Relaxed surfaces of ZrCoSb (F-43m)

Miller indices refer to the conventional cell with roughly a = 6.1 Å. A slab's termination, or an adsorbate's site, needn't be the most stable one. Unless it was free, the lattice is the bulk crystal's, which may come from another functional.

A (110) slab (7 Co, 7 Sb and 7 Zr atoms), relaxed in r2SCAN:
21
Lattice="4.2891 0 0 0 6.0657 0 0 0 27.8673" pbc="T T F"
Sb 0 3.086 7.354
Zr 0 0.031 7.609
Co 2.145 1.508 7.691
Zr 2.145 2.987 9.594
Co 0 4.597 9.623
Sb 2.145 6.023 9.683
Zr 0 0.001 11.801
Co 2.145 1.501 11.799
Sb 0 3.03 11.776
Zr 2.145 3.021 13.934
Co 0 4.541 13.934
Sb 2.145 6.051 13.934
Zr 0 0.001 16.067
Co 2.145 1.501 16.069
Sb 0 3.03 16.092
Co 0 4.597 18.244
Sb 2.145 6.023 18.184
Zr 2.145 2.987 18.274
Co 2.145 1.508 20.176
Zr 0 0.031 20.259
Sb 0 3.086 20.513

A (111) slab (4 Co, 4 Sb and 4 Zr atoms), relaxed in r2SCAN with the first 6 atoms held:
12
Lattice="4.2891 0 0 -2.1446 3.7145 0 0 0 27.2571" pbc="T T F"
Sb 2.145 1.238 11.002
Co 0 0 11.878
Zr 0 2.476 12.753
Sb 0 0 14.504
Co 0 2.476 15.38
Zr 2.145 1.238 16.255
Sb 0 2.476 7.611
Co 2.145 1.238 8.38
Zr 0 0 9.238
Sb 0 2.476 18.026
Co 2.145 1.238 18.875
Zr 0 0 19.71

A (100) slab (10 Co, 10 Sb and 10 Zr atoms), relaxed in r2SCAN:
30
Lattice="6.0657 0 0 0 6.0657 0 0 0 30.1643" pbc="T T F"
Co 1.516 4.549 7.844
Sb 3.102 0.07 8.933
Sb 5.996 2.963 8.933
Zr 2.983 3.083 9.076
Zr 0.049 6.016 9.076
Co 1.516 1.516 10.562
Co 4.549 4.549 10.562
Zr 0.006 3.039 12.028
Zr 3.027 6.06 12.028
Sb 6.06 0.006 12.067
Sb 3.038 3.027 12.067
Co 4.549 1.516 13.561
Co 1.516 4.549 13.564
Zr 0.002 0 15.082
Sb 3.034 0 15.082
Zr 3.031 3.033 15.082
Sb 6.065 3.033 15.082
Co 1.516 1.516 16.6
Co 4.549 4.549 16.603
Zr 3.027 0.006 18.137
Zr 0.006 3.027 18.137
Sb 3.038 3.039 18.098
Sb 6.06 6.06 18.098
Co 4.549 1.516 19.603
Co 1.516 4.549 19.603
Zr 0.049 0.05 21.089
Zr 2.983 2.983 21.089
Sb 5.996 3.103 21.231
Sb 3.102 5.996 21.231
Co 1.516 1.516 22.32

A (331) slab (10 Co, 10 Sb and 10 Zr atoms), relaxed in r2SCAN with the first 12 atoms held:
30
Lattice="4.2891 0 0 2.1446 9.3479 0 0 0 28.2199" pbc="T T F"
Sb 4.289 3.936 11.675
Co 2.145 2.46 12.023
Zr 4.289 0.984 12.37
Sb 2.145 7.38 13.066
Co 4.289 5.904 13.414
Zr 2.145 4.428 13.762
Sb 2.145 1.476 14.458
Co 0 0 14.806
Zr 4.289 7.872 15.154
Sb 4.289 4.92 15.849
Co 2.145 3.444 16.197
Zr 4.289 1.968 16.545
Sb 4.29 2.812 7.595
Co 2.145 1.477 8.025
Zr 2.145 9.265 8.296
Sb 2.145 6.358 8.787
Co 4.289 4.879 9.217
Zr 2.145 3.444 9.574
Sb 2.145 0.47 10.325
Co 2.145 8.385 10.607
Zr 4.289 6.855 10.932
Sb 2.145 8.353 17.269
Co 4.289 6.932 17.618
Zr 2.144 5.38 17.978
Sb 2.145 2.38 18.595
Co 4.289 0.993 18.961
Zr 4.289 8.809 19.368
Co 2.144 4.305 20.191
Sb 4.289 5.908 20.155
Zr 4.289 2.92 20.575

A (210) slab (20 Co, 20 Sb and 20 Zr atoms), relaxed in r2SCAN:
60
Lattice="6.0657 0 0 0 13.5633 0 0 0 28.5633" pbc="T T F"
Co 4.56 1.852 7.74
Sb 2.89 13.473 8.005
Sb 5.941 6.735 8.087
Zr 5.957 0.081 8.335
Zr 2.944 6.872 8.361
Co 1.568 4.876 8.994
Co 4.536 11.576 9.021
Zr 3.095 2.649 9.543
Sb 0.073 2.817 9.475
Zr 0.025 9.427 9.539
Sb 3.035 9.544 9.484
Co 1.485 0.684 10.231
Co 4.508 7.472 10.241
Zr 0.042 5.449 10.877
Sb 3.085 5.398 10.924
Sb 0.055 12.173 10.912
Zr 3.093 12.23 10.854
Co 4.56 3.387 11.57
Co 1.499 10.149 11.554
Zr 0.005 1.361 12.221
Zr 3.032 8.144 12.247
Sb 3.041 1.357 12.253
Sb 0.004 8.14 12.256
Co 1.539 6.112 12.927
Co 4.569 12.887 12.93
Sb 0.019 4.068 13.596
Zr 3.048 4.067 13.61
Zr 0.01 10.851 13.612
Sb 3.044 10.852 13.597
Co 1.529 2.033 14.281
Co 4.562 8.817 14.283
Sb 0.011 -0.001 14.966
Zr 3.043 0 14.952
Zr 0.015 6.783 14.953
Sb 3.052 6.783 14.967
Co 4.572 4.739 15.636
Co 1.536 11.527 15.634
Sb 3.037 2.71 16.307
Zr 6.065 2.706 16.316
Sb 0.008 9.493 16.31
Zr 3.037 9.489 16.343
Co 4.532 0.702 17.009
Co 1.527 7.464 16.993
Sb 0.052 5.452 17.639
Zr 3.075 5.401 17.686
Zr 0.06 12.184 17.71
Sb 3.088 12.241 17.651
Co 1.475 3.378 18.323
Co 4.517 10.167 18.333
Zr 3.057 1.424 19.025
Zr 0.062 8.202 19.02
Sb 0.002 1.307 19.08
Sb 3.106 8.033 19.089
Co 1.503 12.838 19.542
Co 4.601 5.974 19.569
Zr 5.976 3.978 20.202
Zr 2.924 10.769 20.228
Sb 2.908 4.115 20.476
Sb 5.923 10.941 20.558
Co 1.527 8.998 20.823
